Relaxed structures: Ag9In4 with Bi on 2 of 16 In sites

The cell and atoms relaxed within their starting symmetry. The learned potential PET-MAD chose the sites of any additives.

The crystal (Ag36Bi2In14), relaxed in r2SCAN:
52
Lattice="9.9955 -0.0273 0.0137 -0.0273 10.0106 -0.0191 0.0137 -0.0193 10.0029" pbc="T T T"
Ag 0.041 3.557 0.018
Ag 6.42 9.948 0.046
Ag 3.539 0.089 0.052
In 6.687 7.054 0.35
In 3.151 2.974 0.368
Ag 1.016 1.04 1.049
Ag 8.914 8.91 1.053
Ag 5.051 4.888 1.433
Ag 7.987 4.683 1.617
Ag 1.93 5.278 1.73
Ag 1.704 8.315 1.746
Ag 8.251 1.692 1.791
Ag 5.28 1.616 2.015
Ag 4.733 8.487 2.033
In 0.327 3.238 2.946
In 9.646 6.705 2.89
In 2.93 0.384 3.269
Ag 3.305 3.293 3.297
Ag 6.699 6.711 3.293
In 7.05 9.646 3.326
Ag 0.019 0.019 3.558
In 3.789 6.244 3.696
In 6.247 3.758 3.778
Ag 8.367 1.971 4.724
Ag 1.596 7.984 4.668
Ag 8.617 4.908 4.893
Ag 4.833 8.61 4.922
Ag 5.083 1.419 4.985
Ag 1.45 5.017 4.979
Ag 8.547 7.965 5.2
Ag 1.571 2.045 5.273
In 3.793 3.741 6.14
Bi 6.316 6.317 6.395
Ag 9.989 0.005 6.481
Ag 3.274 6.703 6.617
In 7.122 0.316 6.744
Ag 6.746 3.248 6.721
In 2.828 9.713 6.656
In 9.612 3.221 7.085
In 0.322 6.726 7.066
Ag 5.16 8.662 7.907
Ag 4.693 1.604 7.96
Ag 1.948 4.622 8.189
Ag 8.21 8.194 8.249
Ag 1.724 1.722 8.265
Ag 4.919 4.585 8.595
Ag 7.988 5.142 8.598
Ag 1.008 8.964 8.938
Ag 8.955 0.971 9.002
Bi 3.337 6.971 9.648
In 6.771 2.783 9.701
Ag 0.053 6.441 9.98
